Relaxed structures from a DFT study of chain-C6 adsorbed on Al-terminated γ-TiAl(110)

They can include metastable forms and reference structures, such as a clean host or a free molecule. Learned potentials proposed many of the starting structures, and made any amorphous part.

A slab (Al48C6Ti36), relaxed in rev-vdW-DF2 with the first 48 atoms held:
90
Lattice="12.1905 0 0 -4.0635 11.2331 0 0 0 22.5" pbc="T T F"
Al 0 1.404 6
Al 4.064 1.404 6
Al 8.127 1.404 6
Al 0 4.212 6
Al 4.064 4.212 6
Al 8.127 4.212 6
Al 0 7.021 6
Al 4.064 7.021 6
Al 8.127 7.021 6
Al 0 9.829 6
Al 4.064 9.829 6
Al 8.127 9.829 6
Ti 2.032 0 7.404
Ti 6.095 0 7.404
Ti 10.159 0 7.404
Ti 2.032 2.808 7.404
Ti 6.095 2.808 7.404
Ti 10.159 2.808 7.404
Ti -2.032 5.617 7.404
Ti 2.032 5.617 7.404
Ti 6.095 5.617 7.404
Ti -2.032 8.425 7.404
Ti 2.032 8.425 7.404
Ti 6.095 8.425 7.404
Al 0 1.404 8.808
Al 4.064 1.404 8.808
Al 8.127 1.404 8.808
Al 0 4.212 8.808
Al 4.064 4.212 8.808
Al 8.127 4.212 8.808
Al 0 7.021 8.808
Al 4.064 7.021 8.808
Al 8.127 7.021 8.808
Al 0 9.829 8.808
Al 4.064 9.829 8.808
Al 8.127 9.829 8.808
Ti 2.032 0 10.212
Ti 6.095 0 10.212
Ti 10.159 0 10.212
Ti 2.032 2.808 10.212
Ti 6.095 2.808 10.212
Ti 10.159 2.808 10.212
Ti -2.032 5.617 10.212
Ti 2.032 5.617 10.212
Ti 6.095 5.617 10.212
Ti -2.032 8.425 10.212
Ti 2.032 8.425 10.212
Ti 6.095 8.425 10.212
Al 0.015 1.393 11.64
Al 8.136 1.416 11.611
Al 0.011 4.184 11.615
Al 4.064 4.213 11.635
Al 8.117 4.242 11.615
Al -0.009 7.009 11.611
Al 8.112 7.032 11.64
Al 8.127 9.829 11.649
Al 4.073 1.399 11.65
Al 4.054 7.027 11.65
Al 0 9.827 11.658
Al 4.064 9.832 11.658
Ti 10.153 2.835 12.998
Ti 6.098 2.866 13.046
Ti 2.03 5.56 13.045
Ti 10.165 5.591 12.998
Ti 2.005 8.447 13.017
Ti 2.058 11.214 13.017
Ti 10.131 0.027 13.076
Ti 2.076 2.777 13.097
Ti 6.051 5.649 13.097
Ti -2.003 8.399 13.076
Ti 6.068 8.448 13.07
Ti -2.005 11.211 13.07
Al 0.011 1.388 14.345
Al -0.037 4.131 14.317
Al 8.165 4.296 14.318
Al 8.116 7.039 14.345
Al 8.288 1.566 14.39
Al 4.063 4.214 14.382
Al -0.16 6.86 14.389
Al 8.127 9.829 14.356
Al 4.037 1.39 14.562
C 6.201 1.588 14.562
C 1.926 6.838 14.56
Al 4.091 7.037 14.563
Al -0.199 9.673 14.596
Al 4.265 9.987 14.597
C 5.805 0.434 15.212
C 2.323 7.991 15.212
C 1.653 9.226 15.286
C 2.412 10.432 15.288

A slab (Al48C6Ti36), relaxed in rev-vdW-DF2 with the first 48 atoms held:
90
Lattice="12.1905 0 0 -4.0635 11.2331 0 0 0 22.5" pbc="T T F"
Al 0 1.404 6
Al 4.064 1.404 6
Al 8.127 1.404 6
Al 0 4.212 6
Al 4.064 4.212 6
Al 8.127 4.212 6
Al 0 7.021 6
Al 4.064 7.021 6
Al 8.127 7.021 6
Al 0 9.829 6
Al 4.064 9.829 6
Al 8.127 9.829 6
Ti 2.032 0 7.404
Ti 6.095 0 7.404
Ti 10.159 0 7.404
Ti 2.032 2.808 7.404
Ti 6.095 2.808 7.404
Ti 10.159 2.808 7.404
Ti -2.032 5.617 7.404
Ti 2.032 5.617 7.404
Ti 6.095 5.617 7.404
Ti -2.032 8.425 7.404
Ti 2.032 8.425 7.404
Ti 6.095 8.425 7.404
Al 0 1.404 8.808
Al 4.064 1.404 8.808
Al 8.127 1.404 8.808
Al 0 4.212 8.808
Al 4.064 4.212 8.808
Al 8.127 4.212 8.808
Al 0 7.021 8.808
Al 4.064 7.021 8.808
Al 8.127 7.021 8.808
Al 0 9.829 8.808
Al 4.064 9.829 8.808
Al 8.127 9.829 8.808
Ti 2.032 0 10.212
Ti 6.095 0 10.212
Ti 10.159 0 10.212
Ti 2.032 2.808 10.212
Ti 6.095 2.808 10.212
Ti 10.159 2.808 10.212
Ti -2.032 5.617 10.212
Ti 2.032 5.617 10.212
Ti 6.095 5.617 10.212
Ti -2.032 8.425 10.212
Ti 2.032 8.425 10.212
Ti 6.095 8.425 10.212
Al 4.069 1.392 11.629
Al 8.129 1.414 11.621
Al 0 4.212 11.646
Al 4.063 4.215 11.616
Al 8.127 4.209 11.616
Al 4.062 7.01 11.621
Al 8.121 7.032 11.629
Al 4.064 9.829 11.62
Al -0.012 1.401 11.655
Al 0.012 7.024 11.656
Al 0.023 9.842 11.667
Al 8.104 9.815 11.667
Ti 10.107 0.004 13.016
Ti 6.086 2.821 13.012
Ti 6.104 5.602 13.012
Ti 2.084 8.419 13.016
Ti 6.135 0.017 13.063
Ti 2.072 2.788 13.098
Ti 10.139 2.837 13.057
Ti 2.052 5.586 13.057
Ti 10.118 5.635 13.098
Ti 6.056 8.406 13.063
Ti -1.967 8.489 13.051
Ti -2.097 11.168 13.052
Al 8.138 1.418 14.347
Al 0 4.212 14.341
Al 8.068 4.173 14.328
Al 4.123 4.25 14.328
Al 4.054 7.005 14.347
Al 4.17 1.465 14.41
Al 8.02 6.958 14.41
Al 4.064 9.828 14.366
Al -0.212 1.521 14.538
Al 0.214 6.902 14.538
C 2.059 1.424 14.614
C -2.059 6.999 14.614
Al 7.751 9.697 14.6
Al 0.375 9.96 14.599
C 1.328 0.372 15.165
C -1.326 8.05 15.165
C -1.415 9.461 15.225
C -2.648 10.195 15.225

A slab (Al48C6Ti36), relaxed in rev-vdW-DF2 with the first 48 atoms held:
90
Lattice="12.1905 0 0 -4.0635 11.2331 0 0 0 22.5" pbc="T T F"
Al 0 1.404 6
Al 4.064 1.404 6
Al 8.127 1.404 6
Al 0 4.212 6
Al 4.064 4.212 6
Al 8.127 4.212 6
Al 0 7.021 6
Al 4.064 7.021 6
Al 8.127 7.021 6
Al 0 9.829 6
Al 4.064 9.829 6
Al 8.127 9.829 6
Ti 2.032 0 7.404
Ti 6.095 0 7.404
Ti 10.159 0 7.404
Ti 2.032 2.808 7.404
Ti 6.095 2.808 7.404
Ti 10.159 2.808 7.404
Ti -2.032 5.617 7.404
Ti 2.032 5.617 7.404
Ti 6.095 5.617 7.404
Ti -2.032 8.425 7.404
Ti 2.032 8.425 7.404
Ti 6.095 8.425 7.404
Al 0 1.404 8.808
Al 4.064 1.404 8.808
Al 8.127 1.404 8.808
Al 0 4.212 8.808
Al 4.064 4.212 8.808
Al 8.127 4.212 8.808
Al 0 7.021 8.808
Al 4.064 7.021 8.808
Al 8.127 7.021 8.808
Al 0 9.829 8.808
Al 4.064 9.829 8.808
Al 8.127 9.829 8.808
Ti 2.032 0 10.212
Ti 6.095 0 10.212
Ti 10.159 0 10.212
Ti 2.032 2.808 10.212
Ti 6.095 2.808 10.212
Ti 10.159 2.808 10.212
Ti -2.032 5.617 10.212
Ti 2.032 5.617 10.212
Ti 6.095 5.617 10.212
Ti -2.032 8.425 10.212
Ti 2.032 8.425 10.212
Ti 6.095 8.425 10.212
Al -0.018 1.429 11.647
Al 8.143 1.4 11.624
Al 4.087 4.201 11.647
Al 8.146 4.23 11.628
Al -0.022 7.033 11.62
Al 4.064 7.018 11.62
Al 8.125 7.029 11.632
Al 4.068 9.823 11.624
Al 8.101 9.815 11.617
Al -0.009 9.852 11.623
Al 4.073 1.412 11.681
Al -0.008 4.199 11.68
Ti 2.055 5.594 12.925
Ti 6.178 2.816 12.997
Ti 6.114 5.634 13.021
Ti -2.053 8.465 13.032
Ti 2.059 11.211 13.033
Ti 6.108 11.225 13.041
Ti 1.944 0.014 13.072
Ti 10.134 2.826 13.09
Ti -2.016 5.643 13.096
Ti 2.038 8.422 13.053
Ti 6.046 8.412 13.066
Ti 2.125 2.882 13.179
Al 8.124 7.033 14.341
Al 8.049 9.78 14.331
Al -0.045 9.857 14.306
Al 4.083 9.867 14.347
Al -0.141 1.401 14.442
Al 8.123 1.401 14.354
Al 8.131 4.242 14.363
Al -0.162 7.13 14.418
Al 4.07 7.049 14.508
Al 4.475 1.235 14.646
C 1.911 1.279 14.648
Al -0.138 4.251 14.551
C 1.918 7.065 14.56
Al 4.536 4.329 14.705
C 1.83 4.516 15.078
C 2.344 5.859 15.062
C 2.818 2.146 15.266
C 2.862 3.537 15.348

A slab (Al48C6Ti36), relaxed in rev-vdW-DF2 with the first 48 atoms held:
90
Lattice="12.1905 0 0 -4.0635 11.2331 0 0 0 22.5" pbc="T T F"
Al 0 1.404 6
Al 4.064 1.404 6
Al 8.127 1.404 6
Al 0 4.212 6
Al 4.064 4.212 6
Al 8.127 4.212 6
Al 0 7.021 6
Al 4.064 7.021 6
Al 8.127 7.021 6
Al 0 9.829 6
Al 4.064 9.829 6
Al 8.127 9.829 6
Ti 2.032 0 7.404
Ti 6.095 0 7.404
Ti 10.159 0 7.404
Ti 2.032 2.808 7.404
Ti 6.095 2.808 7.404
Ti 10.159 2.808 7.404
Ti -2.032 5.617 7.404
Ti 2.032 5.617 7.404
Ti 6.095 5.617 7.404
Ti -2.032 8.425 7.404
Ti 2.032 8.425 7.404
Ti 6.095 8.425 7.404
Al 0 1.404 8.808
Al 4.064 1.404 8.808
Al 8.127 1.404 8.808
Al 0 4.212 8.808
Al 4.064 4.212 8.808
Al 8.127 4.212 8.808
Al 0 7.021 8.808
Al 4.064 7.021 8.808
Al 8.127 7.021 8.808
Al 0 9.829 8.808
Al 4.064 9.829 8.808
Al 8.127 9.829 8.808
Ti 2.032 0 10.212
Ti 6.095 0 10.212
Ti 10.159 0 10.212
Ti 2.032 2.808 10.212
Ti 6.095 2.808 10.212
Ti 10.159 2.808 10.212
Ti -2.032 5.617 10.212
Ti 2.032 5.617 10.212
Ti 6.095 5.617 10.212
Ti -2.032 8.425 10.212
Ti 2.032 8.425 10.212
Ti 6.095 8.425 10.212
Al -0.019 1.387 11.628
Al 4.04 1.415 11.647
Al -0.015 4.216 11.625
Al 8.144 4.187 11.647
Al -0.004 7.026 11.624
Al 4.073 6.997 11.623
Al 8.153 7.034 11.617
Al 0 9.831 11.619
Al 4.086 9.816 11.62
Al 8.129 9.821 11.632
Al 8.135 1.417 11.681
Al 4.055 4.204 11.681
Ti 6.072 0.021 12.925
Ti 1.95 2.8 12.997
Ti 2.005 5.639 13.033
Ti 10.145 5.624 13.041
Ti 6.117 8.385 13.032
Ti -2.049 11.215 13.022
Ti 10.183 2.791 13.09
Ti 6.182 5.603 13.072
Ti -1.983 8.438 13.066
Ti 2.026 8.427 13.053
Ti 6.08 11.207 13.096
Ti 6 2.734 13.182
Al -0.02 6.982 14.347
Al 4.11 6.992 14.306
Al 8.204 7.069 14.331
Al 8.13 9.817 14.341
Al -0.004 1.375 14.363
Al 0.004 4.215 14.354
Al 8.266 4.216 14.441
Al 4.226 9.719 14.417
Al -0.006 9.8 14.508
Al 8.265 1.366 14.552
C 6.212 4.337 14.647
Al 3.654 4.383 14.645
C 2.146 9.784 14.559
Al 3.593 1.286 14.707
C 6.298 1.099 15.079
C 1.72 10.99 15.062
C 5.309 3.468 15.268
C 5.267 2.078 15.35

A slab (Al48C6Ti36), relaxed in rev-vdW-DF2 with the first 48 atoms held:
90
Lattice="12.1905 0 0 -4.0635 11.2331 0 0 0 22.5" pbc="T T F"
Al 0 1.404 6
Al 4.064 1.404 6
Al 8.127 1.404 6
Al 0 4.212 6
Al 4.064 4.212 6
Al 8.127 4.212 6
Al 0 7.021 6
Al 4.064 7.021 6
Al 8.127 7.021 6
Al 0 9.829 6
Al 4.064 9.829 6
Al 8.127 9.829 6
Ti 2.032 0 7.404
Ti 6.095 0 7.404
Ti 10.159 0 7.404
Ti 2.032 2.808 7.404
Ti 6.095 2.808 7.404
Ti 10.159 2.808 7.404
Ti -2.032 5.617 7.404
Ti 2.032 5.617 7.404
Ti 6.095 5.617 7.404
Ti -2.032 8.425 7.404
Ti 2.032 8.425 7.404
Ti 6.095 8.425 7.404
Al 0 1.404 8.808
Al 4.064 1.404 8.808
Al 8.127 1.404 8.808
Al 0 4.212 8.808
Al 4.064 4.212 8.808
Al 8.127 4.212 8.808
Al 0 7.021 8.808
Al 4.064 7.021 8.808
Al 8.127 7.021 8.808
Al 0 9.829 8.808
Al 4.064 9.829 8.808
Al 8.127 9.829 8.808
Ti 2.032 0 10.212
Ti 6.095 0 10.212
Ti 10.159 0 10.212
Ti 2.032 2.808 10.212
Ti 6.095 2.808 10.212
Ti 10.159 2.808 10.212
Ti -2.032 5.617 10.212
Ti 2.032 5.617 10.212
Ti 6.095 5.617 10.212
Ti -2.032 8.425 10.212
Ti 2.032 8.425 10.212
Ti 6.095 8.425 10.212
Al 0.048 1.396 11.59
Al 4.016 1.431 11.635
Al 4.045 4.231 11.649
Al 0.034 4.257 11.616
Al -0.02 7.006 11.64
Al 4.065 7.041 11.626
Al -0.072 9.824 11.621
Al 8.162 9.788 11.619
Al 8.16 1.396 11.688
Al 8.091 4.172 11.677
Al 8.117 6.983 11.652
Al 4.088 9.879 11.655
Ti 10.324 2.827 12.936
Ti 2.017 8.545 12.869
Ti 2 2.866 13.033
Ti 6.12 8.424 13.018
Ti 1.916 11.217 12.987
Ti 6.256 11.213 13.012
Ti 6.019 5.602 13.078
Ti 10.135 5.555 13.117
Ti -2.027 8.358 13.091
Ti -2.038 11.216 13.052
Ti 6.01 2.735 13.241
Ti 2.072 5.744 13.162
Al 0.015 4.219 14.349
Al 0.053 1.416 14.362
Al 3.865 1.407 14.427
Al 8.073 4.059 14.409
Al 4.003 4.22 14.392
Al 8.085 6.981 14.371
Al 8.161 9.778 14.359
Al -0.067 7.003 14.455
Al 4.11 7.114 14.503
Al -0.207 9.826 14.519
Al 4.294 9.929 14.526
C 2.02 7.262 14.624
C 6.414 1.174 14.816
Al 8.996 1.368 14.758
C 7.244 2.305 14.917
C 1.794 9.84 14.91
C 2.472 8.543 14.993
C 2.643 11.031 15.05
